Relaxed crystal structures

Ag3FeCl6 (P21/c), relaxed in r2SCAN+rVV10:
{"group": "P2_1/n", "cell": {"a": 6.434, "b": 6.759, "c": 9.664, "beta": 89.85}, "sites": [["Fe", "2a", 0, 0, 0], ["Ag", "2d", 0, 0, 0.5], ["Ag", "4e", 0.9679, 0.5878, 0.2502], ["Cl", "4e", 0.1377, 0.9471, 0.2295], ["Cl", "4e", 0.3074, 0.1697, 0.9325], ["Cl", "4e", 0.1559, 0.6958, 0.928]]}

FeAu3Cl6 (R-3), relaxed in r2SCAN+rVV10:
{"group": "R-3", "cell": {"a": 6.179, "c": 20.726}, "sites": [["Fe", "3a", 0, 0, 0], ["Au", "9d", 0.5, 0, 0.5], ["Cl", "18f", 0.3245, 0.0055, 0.0646]]}

Ag3FeCl6 (C2/m), relaxed in r2SCAN+rVV10:
{"group": "C2/m", "cell": {"a": 6.462, "b": 11.203, "c": 6.396, "beta": 108.6}, "sites": [["Fe", "2a", 0, 0, 0], ["Ag", "2d", 0, 0.5, 0.5], ["Ag", "4h", 0, 0.1791, 0.5], ["Cl", "4i", 0.2309, 0, 0.7774], ["Cl", "8j", 0.2281, 0.1553, 0.2259]]}

Ag3FeCl6 (P21/c), relaxed in r2SCAN+rVV10:
{"group": "P2_1/c", "cell": {"a": 6.133, "b": 9.365, "c": 7.566, "beta": 108.99}, "sites": [["Fe", "2a", 0, 0, 0], ["Ag", "2c", 0, 0, 0.5], ["Ag", "4e", 0.491, 0.2695, 0.1259], ["Cl", "4e", 0.8284, 0.2356, 0.968], ["Cl", "4e", 0.2897, 0.061, 0.2951], ["Cl", "4e", 0.2562, 0.0755, 0.8456]]}

Ag3FeCl6 (R-3), relaxed in r2SCAN+rVV10:
{"group": "R-3", "cell": {"a": 6.661, "c": 17.089}, "sites": [["Fe", "3a", 0, 0, 0], ["Ag", "3b", 0, 0, 0.5], ["Ag", "6c", 0, 0, 0.2131], ["Cl", "18f", 0.2812, 0.9743, 0.0801]]}

Ag3FeCl6 (P-31m), relaxed in r2SCAN+rVV10:
{"group": "P-31m", "cell": {"a": 6.269, "c": 6.219}, "sites": [["Fe", "1a", 0, 0, 0], ["Ag", "1b", 0, 0, 0.5], ["Ag", "2d", "1/3", "2/3", 0.5], ["Cl", "6k", 0.3212, 0, 0.2182]]}

Cu3FeCl6 (R-3), relaxed in r2SCAN+rVV10:
{"group": "R-3", "cell": {"a": 6.203, "c": 16.996}, "sites": [["Fe", "3a", 0, 0, 0], ["Cu", "3b", 0, 0, 0.5], ["Cu", "6c", 0, 0, 0.2505], ["Cl", "18f", 0.3058, 0.9784, 0.0828]]}

TlFeCl6 (R-3), relaxed in r2SCAN+rVV10:
{"group": "R-3", "cell": {"a": 6.159, "c": 16.96}, "sites": [["Fe", "3a", 0, 0, 0], ["Tl", "3b", 0, 0, 0.5], ["Cl", "18f", 0.3258, 1.0135, 0.0792]]}

Ag3FeCl6 (R3), relaxed in r2SCAN+rVV10:
{"group": "R3", "cell": {"a": 6.652, "c": 17.153}, "sites": [["Fe", "3a", 0, 0, 0], ["Ag", "3a", 0, 0, 0.4936], ["Ag", "3a", 0, 0, 0.2145], ["Ag", "3a", 0, 0, 0.7024], ["Cl", "9b", 0.281, 0.983, 0.0847], ["Cl", "9b", 0.7171, 0.0306, 0.9238]]}

Ag3FeCl6 (P-31c), relaxed in r2SCAN+rVV10:
{"group": "P-31c", "cell": {"a": 6.638, "c": 11.524}, "sites": [["Fe", "2c", "1/3", "2/3", 0.25], ["Ag", "2b", 0, 0, 0], ["Ag", "4f", "1/3", "2/3", 0.5573], ["Cl", "12i", 0.638, 0.6846, 0.3693]]}
